Relaxed structures: Ru(0001) on C-ended WC(0001) (tungsten carbide structure)

The metal film is strained to fit the substrate, and the learned potential PET-MAD placed it. DFT then relaxed the substrate's upper half and the film's two nearest planes, with the rest of the film rigid.

The substrate's slab alone (30 C and 30 W atoms), relaxed in r2SCAN+rVV10:
60
Lattice="0 5.0345 0 -14.5335 0 0 0 0 26.0555" pbc="T T F"
W -13.08 2.517 5.5
W -10.174 2.517 5.5
W -7.267 2.517 5.5
W -4.36 2.517 5.5
W -1.454 2.517 5.5
W -11.627 5.034 5.5
W -8.72 5.034 5.5
W -5.814 5.034 5.5
W -2.907 5.034 5.5
W 0 5.034 5.5
C -11.627 1.678 6.859
C -8.72 1.678 6.859
C -5.814 1.678 6.859
C -2.907 1.678 6.859
C 0 1.678 6.859
C -13.08 4.195 6.859
C -10.174 4.195 6.859
C -7.267 4.195 6.859
C -4.36 4.195 6.859
C -1.454 4.195 6.859
W -11.627 0 8.296
W -8.72 0 8.296
W -5.813 0 8.296
W -2.907 0 8.296
W 0 0 8.296
W -13.08 2.517 8.296
W -10.173 2.517 8.296
W -7.267 2.517 8.296
W -4.36 2.517 8.296
W -1.453 2.517 8.296
C -11.627 1.678 9.665
C -8.72 1.678 9.665
C -5.814 1.678 9.665
C -2.907 1.678 9.665
C 0 1.678 9.665
C -13.08 4.196 9.665
C -10.174 4.196 9.665
C -7.267 4.196 9.665
C -4.36 4.196 9.665
C -1.454 4.196 9.665
W -13.081 2.517 11.188
W -10.174 2.517 11.188
W -7.267 2.517 11.188
W -4.36 2.517 11.188
W -1.454 2.517 11.188
W -11.627 5.034 11.188
W -8.721 5.034 11.188
W -5.814 5.034 11.188
W -2.907 5.034 11.188
W 0 5.034 11.188
C -11.628 1.673 12.275
C -8.721 1.673 12.275
C -5.815 1.673 12.275
C -2.908 1.673 12.275
C -0.001 1.673 12.275
C -13.081 4.191 12.275
C -10.175 4.191 12.275
C -7.268 4.191 12.275
C -4.361 4.191 12.275
C -1.455 4.191 12.275

The strained film alone (48 Ru atoms), relaxed in r2SCAN+rVV10:
48
Lattice="0 5.0345 0 -14.5335 0 0 0 0 26.0555" pbc="T T F"
Ru -12.238 0.535 14.628
Ru -7.394 0.535 14.628
Ru -2.549 0.535 14.628
Ru -9.816 1.794 14.628
Ru -4.972 1.794 14.628
Ru -0.127 1.794 14.628
Ru -12.238 3.052 14.628
Ru -7.394 3.052 14.628
Ru -2.549 3.052 14.628
Ru -9.816 4.311 14.628
Ru -4.972 4.311 14.628
Ru -0.127 4.311 14.628
Ru -13.785 0.535 16.695
Ru -8.941 0.535 16.695
Ru -4.097 0.535 16.695
Ru -11.363 1.794 16.695
Ru -6.519 1.794 16.695
Ru -1.674 1.794 16.695
Ru -13.786 3.053 16.695
Ru -8.941 3.053 16.695
Ru -4.096 3.053 16.695
Ru -11.363 4.311 16.695
Ru -6.519 4.311 16.695
Ru -1.674 4.311 16.695
Ru -12.217 0.537 18.852
Ru -7.372 0.537 18.852
Ru -2.528 0.537 18.852
Ru -9.795 1.795 18.852
Ru -4.95 1.795 18.852
Ru -0.106 1.795 18.852
Ru -12.217 3.054 18.852
Ru -7.372 3.054 18.852
Ru -2.528 3.054 18.852
Ru -9.795 4.313 18.852
Ru -4.95 4.313 18.852
Ru -0.106 4.313 18.852
Ru -13.832 0.537 20.98
Ru -8.987 0.537 20.98
Ru -4.143 0.537 20.98
Ru -11.41 1.795 20.98
Ru -6.565 1.795 20.98
Ru -1.721 1.795 20.98
Ru -13.832 3.054 20.98
Ru -8.987 3.054 20.98
Ru -4.143 3.054 20.98
Ru -11.41 4.313 20.98
Ru -6.565 4.313 20.98
Ru -1.721 4.313 20.98
